Relaxed surfaces of Si3N4 (C2/m)

Miller indices refer to the conventional cell with roughly a = 22.8 Å, b = 2.9 Å, c = 11.3 Å, beta = 118.6°. A slab's termination, or an adsorbate's site, needn't be the most stable one. Unless it was free, the lattice is the bulk crystal's, which may come from another functional.

A (100) slab (32 N and 24 Si atoms), relaxed in r2SCAN:
56
Lattice="2.9044 0 0 0 11.6123 0 0 0 32.2425" pbc="T T F"
N 0 5.129 6.747
Si 0 6.417 7.735
Si 0 3.956 7.884
N 1.452 7.35 8.042
N 1.452 3.012 8.161
N 1.452 0.143 9.182
N 0 5.23 9.392
Si 1.452 1.878 9.452
Si 1.452 8.388 9.451
N 0 9.336 9.494
Si 0 11.028 9.806
Si 1.452 5.591 10.305
N 0 2.125 10.365
N 1.452 7.255 10.75
N 0 11.283 11.553
N 1.452 4.777 11.84
Si 0 1.354 11.931
Si 1.452 7.493 12.484
N 1.452 1.802 12.751
Si 0 5.015 12.765
N 1.452 9.185 12.795
Si 0 10.148 12.84
N 0 6.738 13.101
N 0 3.837 14.036
Si 1.452 2.863 14.134
N 0 11.05 14.342
Si 1.452 0.015 15.118
N 1.452 1.754 15.412
N 1.452 11.414 16.831
Si 1.452 1.54 17.124
N 0 2.118 17.901
Si 1.452 10.305 18.108
N 0 9.33 18.206
N 0 6.429 19.142
Si 0 3.02 19.403
N 1.452 3.982 19.447
Si 0 8.152 19.478
N 1.452 11.366 19.492
Si 1.452 5.675 19.758
Si 0 0.201 20.312
N 1.452 8.391 20.402
N 0 1.885 20.689
N 1.452 5.913 21.493
Si 1.452 7.576 21.938
N 0 11.043 21.877
Si 0 2.139 22.436
N 0 3.831 22.748
Si 1.452 4.78 22.791
Si 1.452 11.289 22.79
N 0 7.938 22.85
N 1.452 1.413 23.061
N 1.452 10.156 24.081
N 1.452 5.818 24.2
Si 0 9.211 24.358
Si 0 6.751 24.508
N 0 8.039 25.495

A (111) slab (64 N and 48 Si atoms), relaxed in r2SCAN:
112
Lattice="11.4326 0 0 5.1335 10.8133 0 0 0 24.3272" pbc="T T F"
N 12.471 10.131 6.67
N 6.031 7.013 7.027
Si 11.06 9.43 7.027
N 10.697 7.862 7.313
N 8.037 2.071 7.584
N 6.288 10.033 7.603
N 7.395 4.753 7.73
Si 5.769 5.547 7.716
Si 8.021 0.291 7.792
N 9.897 10.576 7.843
N 9.756 0.385 7.965
N 11.615 1.949 7.952
Si 9.756 2.142 8.002
N 5.211 3.697 7.973
Si 6.467 8.285 7.968
Si 8.069 10.302 7.996
N 8.153 8.624 8.155
Si 6.859 3.169 8.254
Si 11.402 0.19 8.352
Si 8.861 5.11 8.356
Si 1.664 2.379 8.585
Si 9.661 7.95 8.619
N 9.817 3.789 8.734
N 2.669 1.059 8.843
N 4.543 5.849 8.969
Si 4.129 4.209 9.259
N 9.206 6.417 9.313
N 7.241 0.182 9.412
N 2.399 3.712 9.357
Si 10.692 10.528 9.429
N 5.886 8.174 9.687
N 7.025 2.924 9.999
N 10.263 8.906 9.989
N 0.139 0.036 10.146
Si 5.363 6.656 10.225
Si 10.017 3.5 10.435
Si 3.125 0.774 10.497
Si 7.704 1.414 10.544
N 4.836 0.781 10.603
N 9.404 1.844 10.635
N 6.826 5.665 10.645
N 11.597 2.924 10.807
Si 6.158 9.466 10.754
N 7.816 9.958 10.838
N 4.601 4.039 10.949
Si 8.481 6.123 10.865
Si 1.788 3.415 11.018
Si 6.337 4.059 11.082
Si 10.983 1.279 11.151
Si 9.23 8.995 11.355
N 9.427 4.751 11.475
N 2.483 1.934 11.583
N 4.383 6.697 11.654
N 8.696 7.449 11.931
Si 3.821 5.106 12.094
Si 5.398 0.625 12.233
N 7.085 1.08 12.168
N 13.567 4.651 12.159
N 5.657 9.095 12.397
N 6.737 3.797 12.745
N 9.97 9.848 12.673
N 11.224 0.981 12.853
Si 5.123 7.55 12.972
Si 2.882 1.672 13.246
Si 9.669 4.452 13.176
Si 7.431 2.317 13.309
N 4.618 1.693 13.378
N 9.055 2.807 13.52
N 6.537 6.587 13.489
Si 5.872 10.421 13.462
Si 8.195 7.078 13.573
N 2.393 0.067 13.683
N 11.248 3.888 13.692
N 4.383 4.95 13.724
Si 12.948 4.317 13.783
Si 6.095 4.957 13.83
Si 10.635 2.232 13.892
Si 8.989 9.889 14.103
N 9.08 5.695 14.181
N 2.194 2.807 14.328
N 4.09 7.639 14.338
N 8.467 8.371 14.64
N 13.411 5.55 14.916
Si 3.661 6.016 14.899
N 6.82 2.019 14.97
N 5.146 10.128 15.015
Si 5.09 1.523 15.068
N 9.809 10.696 15.358
N 6.55 4.672 15.485
N 10.834 1.943 15.593
Si 7.555 3.352 15.743
Si 4.691 8.595 15.708
Si 0.358 0.621 15.971
Si 9.25 5.541 15.975
Si 2.36 2.562 16.073
N 6.199 7.92 16.173
Si 10.895 3.589 16.326
Si 6.283 6.243 16.331
N 4.008 2.034 16.354
N 9.037 3.782 16.375
N 10.896 5.346 16.362
Si 7.885 8.26 16.359
Si 12.631 5.44 16.535
N 4.456 5.969 16.484
Si 3.45 0.185 16.611
N 1.824 0.979 16.597
N 12.615 3.66 16.743
N 8.064 6.512 16.724
N 15.088 8.683 17.014
Si 14.726 7.115 17.3
N 8.322 9.532 17.3
N 13.314 6.413 17.658

A (001) slab (32 N and 24 Si atoms), relaxed in r2SCAN:
56
Lattice="2.9044 0 0 1.4522 11.34 0 0 0 33.0663" pbc="T T F"
N 1.452 1.245 7.055
N 2.904 9.157 7.095
Si 1.452 2.815 7.342
N 1.452 6.429 7.319
N 2.904 3.822 7.486
Si 1.452 8.302 7.595
Si 2.904 11.031 7.745
Si 2.904 5.641 7.907
N 1.452 10.879 8.662
N 1.452 8.207 9.344
N 2.904 5.864 9.673
Si 1.452 9.778 9.986
Si 1.452 6.707 10.206
N 2.904 10.046 10.859
N 1.452 7.01 11.954
Si 2.904 10.512 12.476
N 2.904 0.064 12.816
Si 2.904 7.374 12.893
N 2.904 9.028 13.413
N 2.904 6.453 14.427
Si 2.904 0.585 14.469
N 2.904 2.275 14.845
Si 2.904 9.459 15.075
N 2.904 11.215 15.079
Si 1.452 6.068 15.352
Si 1.452 2.834 15.636
N 1.452 8.954 15.838
N 1.452 4.474 16.024
N 1.452 6.621 17.042
N 1.452 2.141 17.228
Si 1.452 8.261 17.43
Si 1.452 5.027 17.715
Si 2.904 1.635 17.991
N 1.452 11.22 17.987
N 2.904 8.82 18.221
N 2.904 4.642 18.639
Si 2.904 10.509 18.597
N 2.904 2.067 19.654
Si 2.904 3.721 20.173
N 2.904 11.031 20.251
Si 2.904 0.582 20.59
N 1.452 4.085 21.112
N 2.904 1.049 22.207
Si 1.452 4.388 22.86
Si 1.452 1.317 23.08
N 2.904 5.231 23.393
N 1.452 2.887 23.722
N 1.452 0.216 24.404
Si 2.904 5.454 25.159
Si 2.904 0.063 25.321
Si 1.452 2.792 25.471
N 2.904 7.273 25.58
N 1.452 4.666 25.747
Si 1.452 8.28 25.724
N 2.904 1.938 25.971
N 1.452 9.849 26.011

A (20-1) slab (32 N and 24 Si atoms), relaxed in r2SCAN:
56
Lattice="2.9044 0 0 1.4522 11.7314 0 0 0 32.5446" pbc="T T F"
Si 1.452 0.982 6.908
N 2.904 1.897 6.972
N 2.904 6.137 7.774
N 2.904 11.608 8.216
Si 1.452 5.649 8.432
Si 2.904 2.927 8.519
N 1.452 3.809 8.506
Si 2.904 0.032 9.185
N 2.904 1.678 9.749
N 1.452 5.967 10.161
N 1.452 10.61 10.435
Si 1.452 7.304 11.228
N 2.904 8.287 11.172
Si 2.904 10.023 11.214
Si 2.904 2.121 11.427
N 2.904 3.851 11.52
Si 1.452 4.827 11.458
N 1.452 1.52 12.174
N 1.452 6.15 12.577
N 2.904 10.521 12.849
Si 1.452 0.42 13.506
N 1.452 8.384 14.046
Si 2.904 9.315 14.084
Si 1.452 6.637 14.196
N 2.904 0.605 14.458
N 2.904 6.198 15.075
N 2.904 10.293 15.532
Si 1.452 11.192 15.799
Si 2.904 6.671 16.745
N 1.452 7.571 17.012
N 1.452 11.665 17.47
N 2.904 5.527 18.086
Si 2.904 11.226 18.349
Si 1.452 8.549 18.461
N 2.904 9.479 18.498
Si 1.452 5.712 19.038
N 1.452 7.342 19.695
N 2.904 11.713 19.968
N 1.452 4.612 20.37
N 2.904 2.281 21.024
Si 1.452 1.305 21.087
Si 2.904 4.011 21.117
Si 1.452 7.84 21.33
Si 2.904 10.56 21.316
N 1.452 9.577 21.372
N 2.904 7.254 22.11
N 1.452 0.165 22.384
N 2.904 4.455 22.796
Si 2.904 6.1 23.359
N 1.452 2.324 24.038
Si 2.904 3.206 24.026
Si 1.452 0.483 24.112
N 1.452 6.255 24.329
N 1.452 11.726 24.77
N 2.904 4.235 25.573
Si 1.452 5.15 25.636

A (51-3) slab (80 N and 60 Si atoms), relaxed in r2SCAN:
140
Lattice="11.8209 0 0 4.665 12.6315 0 0 0 24.8403" pbc="T T F"
N 3.749 4.809 7.117
N 13.25 7.149 7.364
Si 5.064 5.66 7.467
N 8.821 3.625 7.633
N 0.534 1.041 7.717
Si 11.688 6.791 7.729
N 4.841 7.297 7.708
Si 7.234 3.457 7.791
Si 1.786 1.956 8.016
N 3.498 2.051 8.038
Si 2.996 7.336 7.984
N 11.07 8.315 8.016
N 14.612 9.04 8.017
N 15.521 11.455 8.02
N 6.446 4.963 8.088
N 12.395 10.724 8.084
N 6.551 2.015 8.249
N 11.092 5.336 8.198
Si 12.849 8.985 8.169
N 9.717 12.212 8.219
N 9.212 0.642 8.325
N 1.575 3.599 8.374
Si 3.294 3.783 8.354
Si 13.797 11.595 8.427
Si 11.041 0.476 8.514
Si 4.908 1.159 8.636
Si 9.684 4.433 8.787
Si 3.769 10.057 8.95
Si 10.937 11.416 8.983
Si 7.9 1.286 9.218
Si 12.184 4.388 9.233
Si 4.942 7.534 9.465
N 3.349 6.827 9.614
N 10.843 3.46 9.721
Si 10.98 8.576 9.733
Si 6.902 5.263 9.768
N 8.615 5.388 9.862
N 12.701 8.657 9.902
N 4.909 9.21 9.926
N 3.681 4.149 10.029
N 10.415 10.145 10.135
N 11.739 12.628 10.066
N 14.43 10.826 10.172
N 11.08 0.696 10.294
N 6.154 6.719 10.327
N 4.825 1.549 10.393
N 8.624 2.255 10.465
N 12.927 5.373 10.479
Si 2.839 5.553 10.609
N 10.6 7.208 10.62
N 6.39 3.896 10.653
Si 10.348 2.203 10.763
Si 4.791 3.195 10.926
Si 13.528 9.557 11.049
Si 9.331 6.226 11.188
Si 5.988 0.612 11.29
Si 15.218 12.013 11.257
Si 11.812 6.275 11.471
Si 7.578 3.023 11.561
Si 4.576 9.384 11.657
Si 10.738 10.414 11.808
N 14.796 8.716 11.877
Si 6.484 7.032 12.011
N 10.531 5.291 12.058
N 12.468 10.357 12.132
N 8.202 7.156 12.155
N 4.507 11.027 12.182
N 3.24 5.924 12.272
N 6.648 1.809 12.376
N 10.193 11.951 12.363
N 10.594 2.459 12.478
N 14.139 12.601 12.464
N 5.727 8.487 12.568
N 4.459 3.383 12.658
N 8.32 4.053 12.708
N 12.586 7.254 12.685
Si 14.303 7.379 12.83
N 10.257 9.119 12.783
Si 10.049 3.996 13.033
N 5.992 5.694 12.963
Si 4.39 5.026 13.183
Si 13.21 11.387 13.279
Si 8.975 8.136 13.369
Si 10.134 1.166 13.55
Si 5.57 2.398 13.584
Si 11.456 8.185 13.652
Si 7.259 4.854 13.792
Si 4.176 11.215 13.914
Si 10.439 12.208 14.077
N 10.187 7.203 14.221
Si 6.128 8.858 14.232
N 14.397 10.514 14.187
N 11.297 0.23 14.447
N 7.861 9.037 14.362
N 12.164 12.155 14.375
N 5.043 1.083 14.547
N 14.633 7.691 14.514
N 6.358 3.584 14.668
N 10.373 4.265 14.706
N 9.048 1.783 14.774
N 5.286 10.261 14.811
N 4.058 5.201 14.915
N 8.086 5.753 14.939
N 12.172 9.022 14.978
Si 9.807 5.834 15.108
Si 13.886 9.148 15.072
N 9.945 10.951 15.119
N 5.617 7.583 15.226
Si 4.025 6.876 15.375
Si 8.222 0.493 15.623
Si 8.603 10.023 15.608
Si 9.85 2.994 15.857
Si 5.198 4.353 15.89
Si 11.103 9.978 16.053
Si 11.215 0.619 16.205
Si 5.081 1.303 16.326
Si 6.991 2.815 16.413
N 6.911 1.137 16.516
Si 5.673 10.628 16.486
N 7.391 10.811 16.466
N 11.07 2.198 16.621
N 9.696 9.074 16.643
N 14.236 12.395 16.591
Si 7.939 5.426 16.671
N 5.267 2.956 16.82
N 8.393 3.686 16.757
N 6.175 5.37 16.824
N 9.717 6.096 16.824
N 14.342 9.447 16.752
N 5.469 12.359 16.803
Si 7.181 12.454 16.824
Si 5.971 7.074 16.857
Si 13.553 10.953 17.05
N 3.767 0.738 17.123
N 4.126 7.113 17.132
Si 9.099 7.619 17.111
N 11.967 10.785 17.207
Si 3.902 8.75 17.373
N 7.538 7.261 17.476
N 5.218 9.601 17.723

A (11-2) slab (64 N and 48 Si atoms), relaxed in r2SCAN:
112
Lattice="11.4326 0 0 -5.1923 11.3862 0 0 0 23.9715" pbc="T T F"
N 5.528 4.36 7.045
N 6.849 6.835 7.261
N -0.159 9.321 7.264
Si -1.873 9.662 7.466
N -2.043 7.93 7.632
N -3.679 9.676 7.574
N 0.894 1.148 7.743
Si 2.52 1.378 7.915
Si 6.64 5.358 7.885
N 2.731 9.964 7.907
Si 5.069 3.198 8.031
Si 7.722 7.958 8.019
N 3.47 0.004 8.058
N 8.222 4.295 8.141
N 8.74 1.513 8.219
Si 10.508 1.535 8.196
Si -0.493 7.705 8.203
Si 1.176 9.716 8.312
N 3.458 2.702 8.409
Si -4.538 10.862 8.423
N 5.252 11.191 8.402
Si -1.62 4.633 8.462
N -0.623 3.252 8.701
Si 3.557 11.127 8.684
N -0.771 6.024 8.927
Si 7.881 2.786 9.014
N 6.132 2.827 9.338
N 0.744 8.234 9.283
N 0.714 11.026 9.434
Si -0.953 11.183 9.628
N 6.23 5.522 9.66
N 7.66 8.005 9.826
N -3.967 10.814 10.116
Si 3.249 2.602 10.181
Si 0.046 3.061 10.301
N -1.447 9.641 10.255
N 1.601 2.339 10.402
Si 5.721 4.123 10.506
N 3.26 11.307 10.466
Si 7.27 6.538 10.599
Si -3.12 9.369 10.639
N 3.891 1.099 10.707
N 8.532 2.789 10.653
Si -0.988 5.905 10.69
Si 0.019 8.684 10.757
N -0.602 1.519 10.889
N 8.765 5.556 10.893
Si 1.62 11.044 10.892
N 4.046 3.875 10.984
Si 0.981 0.814 11.083
Si 9.159 1.271 11.246
N -0.087 4.494 11.255
N -0.487 7.269 11.597
Si 8.274 4.106 11.709
N 1.042 9.637 11.764
N 6.334 0.929 11.981
N 6.574 4.189 11.99
N 6.674 6.867 12.207
Si 4.634 1.012 12.263
N -3.229 9.235 12.375
N 1.562 0.624 12.717
Si 3.749 3.848 12.725
Si 0.495 4.304 12.888
N 8.862 1.243 12.988
N 2.078 3.599 13.083
Si 6.096 5.46 13.08
N -1.049 10.949 13.078
Si 7.697 7.82 13.215
N 4.376 2.33 13.319
N 9.017 4.02 13.265
Si -0.597 7.136 13.332
Si -2.729 10.599 13.282
Si 0.446 9.966 13.372
Si 7.187 0.995 13.466
N 4.456 5.197 13.506
N -0.125 2.779 13.57
Si 1.43 2.057 13.671
N -2.27 6.864 13.716
Si 9.659 2.516 13.791
N 0.251 5.691 13.855
N 0.056 8.499 14.146
Si 8.669 5.321 14.344
N 1.486 10.982 14.311
N 7.002 5.478 14.537
N 6.776 2.291 14.634
N 6.972 8.271 14.688
Si 5.027 2.332 14.958
N -2.946 10.48 15.044
N 2.099 1.867 15.27
Si 4.159 5.377 15.288
Si 3.096 0.485 15.509
Si 0.821 5.643 15.548
N 9.451 2.416 15.563
N 2.464 5.313 15.57
Si 6.54 6.788 15.66
N 4.686 0.823 15.831
Si 2.4 3.583 15.775
N 4.168 3.605 15.753
Si -3.224 8.8 15.769
Si 7.84 1.92 15.94
N -1.995 5.114 15.913
Si -0.006 8.546 15.953
Si -1.044 3.74 16.056
N 4.985 6.54 16.065
Si 1.076 11.146 16.086
N 0.582 3.97 16.229
N -1.674 8.575 16.34
N -0.038 6.828 16.398
Si -1.844 6.842 16.505
N 7.875 7.184 16.708
N 0.867 9.669 16.711
N 7.38 0.758 16.927

A (30-1) slab (48 N and 36 Si atoms), relaxed in r2SCAN:
84
Lattice="2.9044 0 0 0 31.1945 0 0 0 29.1303" pbc="T T F"
Si 0 25.616 6.859
N 1.452 26.455 7.305
N 0 24.156 7.805
Si 1.452 24.022 8.757
Si 1.452 26.939 9.057
N 0 27.778 9.356
N 1.452 30.22 9.452
N 1.452 22.501 9.568
N 0 20.032 9.705
N 1.452 25.365 9.857
Si 0 29.525 9.867
N 1.452 17.492 10.139
Si 1.452 19.128 10.079
Si 0 21.739 10.136
Si 1.452 5.367 10.544
N 0 6.231 10.901
N 1.452 3.936 11.503
Si 1.452 25.266 11.583
N 0 29.305 11.61
Si 1.452 17.325 11.778
N 0 21.668 11.85
N 1.452 19.249 12.095
N 0 24.449 12.118
N 1.452 26.866 12.23
Si 0 3.825 12.471
Si 0 27.808 12.502
N 0 16.771 12.587
Si 0 20.119 12.58
Si 0 6.792 12.653
N 1.452 7.643 12.917
N 0 10.085 13
Si 0 22.988 13.012
Si 0 30.225 13.058
N 1.452 31.167 13.32
N 0 2.392 13.4
Si 1.452 9.402 13.427
N 0 5.242 13.475
Si 1.452 1.581 13.935
N 1.452 22.778 13.962
N 0 28.731 13.955
Si 0 16.682 14.306
N 0 20.453 14.279
Si 1.452 21.252 14.824
N 1.452 17.481 14.851
Si 0 5.159 15.196
N 1.452 9.203 15.175
N 0 15.156 15.168
N 1.452 1.498 15.655
N 1.452 4.348 15.73
Si 0 28.532 15.704
N 0 6.767 15.811
Si 1.452 7.709 16.072
Si 1.452 14.946 16.118
N 1.452 27.85 16.13
N 0 30.292 16.214
N 1.452 21.163 16.544
Si 1.452 31.142 16.477
Si 1.452 10.127 16.628
Si 1.452 17.815 16.55
Si 1.452 2.915 16.659
N 0 11.069 16.9
N 1.452 13.485 17.012
N 0 18.686 17.036
N 1.452 16.267 17.28
Si 0 20.609 17.352
N 1.452 8.63 17.52
Si 0 12.668 17.548
N 0 2.804 17.627
N 1.452 0.509 18.23
Si 0 1.373 18.586
Si 1.452 16.195 18.994
N 0 20.442 18.992
Si 0 18.806 19.052
Si 1.452 8.41 19.263
N 0 12.57 19.273
N 1.452 17.903 19.425
N 0 15.434 19.562
N 0 7.715 19.679
N 1.452 10.157 19.774
Si 0 10.995 20.073
Si 0 13.912 20.374
N 1.452 13.778 21.326
N 0 11.479 21.825
Si 1.452 12.319 22.271

A (31-3) slab (80 N and 60 Si atoms), relaxed in r2SCAN:
140
Lattice="12.1481 0 0 -3.8449 11.9089 0 0 0 27.2463" pbc="T T F"
N 0.928 9.899 6.984
Si -0.579 10.06 7.816
Si 2.033 9.781 8.144
Si 2.806 1.339 8.225
N -0.721 8.316 8.16
N -2.294 10.088 8.346
N 1.151 1.076 8.387
N 3.773 2.625 8.402
N -0.268 11.738 8.397
N 8.858 7.242 8.46
Si 0.575 7.518 8.713
N 6.996 5.113 8.791
Si -2.313 8.423 8.934
N 2.007 8.328 9.128
Si -0.398 1.646 9.217
N 2.474 11.045 9.161
Si -0.751 4.751 9.347
Si 8.387 5.939 9.304
Si -2.818 11.433 9.276
N 9.768 4.631 9.37
N 0.161 3.352 9.513
N 0.287 6.092 9.527
N 10.033 1.824 9.653
Si 0.86 11.544 9.689
N 7.758 11.874 9.651
Si 6.588 4.083 9.937
N 5.201 10.814 9.894
Si 4.065 2.534 10.036
Si 10.053 0.109 10.321
Si 9.462 3.253 10.462
N 0.393 10.059 10.534
Si 3.697 10.971 10.458
N 4.828 1.039 10.622
N 5.098 3.76 10.678
N -2.029 8.576 10.716
Si 1.731 8.927 10.822
N -1.955 11.427 10.848
N 2.575 2.375 10.871
Si 1.108 3.216 10.974
N 7.849 3.637 11.053
N 8.299 6.341 11.081
Si 0.427 6.187 11.316
Si -1.171 9.954 11.312
N 7.368 0.453 11.531
N 3.054 9.697 11.531
Si 1.968 0.983 11.737
Si 9.611 7.267 11.716
N 0.438 1.818 11.812
N 1.274 4.754 11.76
N -1.185 6.079 11.826
N 1.263 7.599 11.812
N 10.431 3.337 11.93
Si 5.782 0.867 12.035
N 10.087 0.481 12.079
Si 7.806 5.062 12.135
Si 5.183 3.784 12.416
Si 11.045 1.818 12.559
Si 8.538 0.45 12.802
Si 10.516 4.759 12.873
N 6.25 5.03 12.938
N 5.801 2.28 13.005
N 1.463 11.42 13.006
N 3.649 3.778 13.111
N -0.942 9.936 13.054
N 2.866 0.844 13.229
Si 2.158 4.608 13.247
Si 2.79 10.266 13.158
N 8.935 5.136 13.429
N 9.373 7.819 13.367
Si 1.463 7.591 13.572
Si -0.1 11.312 13.675
N 8.421 1.858 13.817
N 4.138 11.084 13.879
Si 3.05 2.386 13.999
N 2.342 6.15 14.018
N 1.559 3.216 14.135
Si -1.427 8.636 14.088
N -0.593 4.714 14.241
N -0.1 7.483 14.24
N 2.305 8.967 14.192
N 11.106 1.964 14.308
Si 6.84 2.235 14.374
Si 8.818 6.544 14.445
Si 6.311 5.176 14.687
Si 0.025 3.21 14.831
Si 9.55 1.932 15.111
Si -0.574 6.127 15.211
N 7.269 6.513 15.167
N 6.925 3.657 15.316
N 6.393 0.915 15.42
N 4.769 5.176 15.434
N 0.1 11.304 15.434
N 3.934 2.24 15.487
Si 3.24 6.011 15.509
Si 3.9 11.636 15.53
N 9.988 6.541 15.716
N -1.691 9.205 15.715
Si 4.781 0.807 15.93
Si 2.534 8.949 15.935
N 9.057 0.653 16.165
N 9.507 3.357 16.193
Si 4.1 3.778 16.272
N 2.633 4.619 16.376
N 3.318 7.475 16.398
Si -0.368 9.975 16.424
N 3.392 10.326 16.53
N 0.11 3.234 16.568
N 0.38 5.955 16.624
N 0.97 8.844 16.712
Si 7.894 3.741 16.785
Si -2.334 7.932 16.788
Si 7.303 6.885 16.925
Si 1.142 4.46 17.21
Si 10.768 2.911 17.309
N 8.31 8.089 17.352
N 7.323 5.17 17.593
N 5.753 7.029 17.596
Si 0.503 7.359 17.558
N 4.921 0.902 17.719
N 5.046 3.642 17.734
Si 8.969 1.055 17.942
Si 5.959 2.243 17.9
N 7.588 2.363 17.876
Si 5.606 5.348 18.029
Si 4.181 7.47 17.97
N -1.111 7.858 18.085
N -0.644 10.575 18.118
Si 3.676 10.479 18.313
N 10.36 1.881 18.456
Si 0.788 11.385 18.533
N 1.435 4.369 18.844
N 1.631 7.165 18.849
N 4.653 11.661 18.786
N 4.057 5.918 18.859
N 3.657 8.815 18.901
Si 2.402 5.655 19.021
Si -0.67 9.122 19.102
N 2.084 10.587 19.086
Si 1.942 8.843 19.43
N 0.435 9.004 20.262

A (40-3) slab (48 N and 36 Si atoms), relaxed in r2SCAN with the first 32 atoms held:
84
Lattice="2.9044 0 0 1.4522 30.6896 0 0 0 25.021" pbc="T T F"
Si 1.452 24.239 10.483
N 2.904 4.695 10.63
N 1.452 25.995 10.622
Si 2.904 6.451 10.768
N 2.904 18.3 10.923
Si 2.904 29.536 11.129
N 1.452 28.644 11.506
N 1.452 6.909 11.624
N 1.452 0.46 11.742
Si 1.452 13.35 11.777
N 2.904 14.288 11.753
Si 1.452 18.152 11.89
Si 1.452 26.974 12.032
N 1.452 23.573 12.072
Si 2.904 3.93 12.174
N 1.452 3.031 12.428
N 1.452 16.549 12.593
Si 2.904 15.651 12.847
N 2.904 26.697 12.949
Si 2.904 23.296 12.989
Si 1.452 1.428 13.131
Si 1.452 6.23 13.244
N 2.904 5.293 13.268
N 1.452 19.121 13.279
N 1.452 12.671 13.397
N 2.904 21.626 13.515
Si 1.452 20.734 13.892
N 2.904 1.281 14.098
Si 2.904 13.13 14.253
N 2.904 14.885 14.391
N 2.904 24.275 14.399
Si 2.904 26.031 14.538
N 1.452 15.004 6.929
N 1.452 29.545 7.232
N 1.452 7.972 7.4
Si 1.452 16.485 7.703
Si 1.452 13.66 7.803
N 2.904 17.408 7.778
N 1.452 25.379 7.896
Si 2.904 24.45 8.024
Si 2.904 29.318 8.02
Si 2.904 8.694 8.115
N 1.452 4.612 8.306
Si 1.452 6.396 8.262
N 2.904 12.86 8.262
N 2.904 27.647 8.777
N 2.904 10.086 8.912
Si 1.452 26.8 9.049
Si 2.904 3.894 9.134
N 2.904 6.908 9.119
N 2.904 30.241 9.523
N 2.904 2.159 9.577
Si 2.904 11.61 9.6
N 1.452 16.293 9.552
Si 2.904 17.167 9.579
N 2.904 23.797 9.632
Si 1.452 1.177 10.053
N 1.452 12.103 10.51
N 1.452 7.478 14.511
Si 1.452 18.403 14.968
Si 2.904 2.414 15.442
Si 2.904 7.97 15.421
N 2.904 17.421 15.444
N 1.452 26.473 15.389
N 1.452 3.287 15.469
N 1.452 20.029 15.498
N 2.904 12.672 15.902
Si 2.904 15.686 15.887
Si 2.904 23.47 15.972
N 2.904 9.494 16.109
N 1.452 22.623 16.245
N 1.452 14.968 16.715
N 2.904 6.72 16.759
Si 1.452 13.185 16.759
Si 2.904 10.887 16.906
Si 1.452 20.952 17.001
Si 1.452 25.82 16.997
N 2.904 24.891 17.125
N 2.904 2.172 17.243
Si 1.452 5.92 17.218
Si 1.452 3.095 17.318
N 1.452 11.609 17.621
N 2.904 20.725 17.789
N 1.452 4.577 18.092

A (40-1) slab (32 N and 24 Si atoms), relaxed in r2SCAN:
56
Lattice="2.9044 0 0 1.4522 20.4045 0 0 0 26.4563" pbc="T T F"
Si 1.452 17.965 6.803
N 2.904 18.712 7.389
N 1.452 16.359 7.471
Si 2.904 16.059 8.385
N 2.904 9.385 8.613
N 1.452 11.962 8.626
Si 2.904 11.007 8.837
N 2.904 14.419 8.919
Si 2.904 18.88 9.199
Si 1.452 13.569 9.347
N 1.452 19.653 9.644
N 2.904 17.188 9.703
N 1.452 1.637 10.165
Si 2.904 8.936 10.198
Si 2.904 0.882 10.452
N 2.904 10.775 10.844
N 1.452 8.25 10.899
N 1.452 13.2 11.023
Si 2.904 16.788 11.384
Si 1.452 11.548 11.472
N 1.452 15.892 11.771
N 2.904 0.364 12.131
N 2.904 18.254 12.292
Si 1.452 14.297 12.398
Si 1.452 7.861 12.576
Si 1.452 19.131 12.728
N 1.452 6.207 13.16
N 1.452 11.58 13.204
N 2.904 8.552 13.253
N 2.904 13.924 13.297
Si 2.904 1.001 13.728
Si 2.904 12.271 13.88
Si 2.904 5.835 14.058
N 1.452 1.878 14.164
N 1.452 19.768 14.325
N 2.904 4.24 14.685
Si 2.904 8.584 14.984
Si 1.452 3.344 15.072
N 2.904 6.932 15.434
N 1.452 9.357 15.613
N 2.904 11.882 15.558
Si 1.452 19.25 16.004
Si 1.452 11.196 16.258
N 2.904 18.495 16.292
N 2.904 0.479 16.813
N 1.452 2.944 16.753
Si 2.904 6.563 17.109
Si 1.452 1.252 17.257
N 1.452 5.713 17.537
Si 1.452 9.125 17.619
N 2.904 8.17 17.83
N 1.452 10.747 17.844
Si 1.452 4.073 18.071
N 2.904 3.773 18.985
N 1.452 1.42 19.067
Si 2.904 2.167 19.654
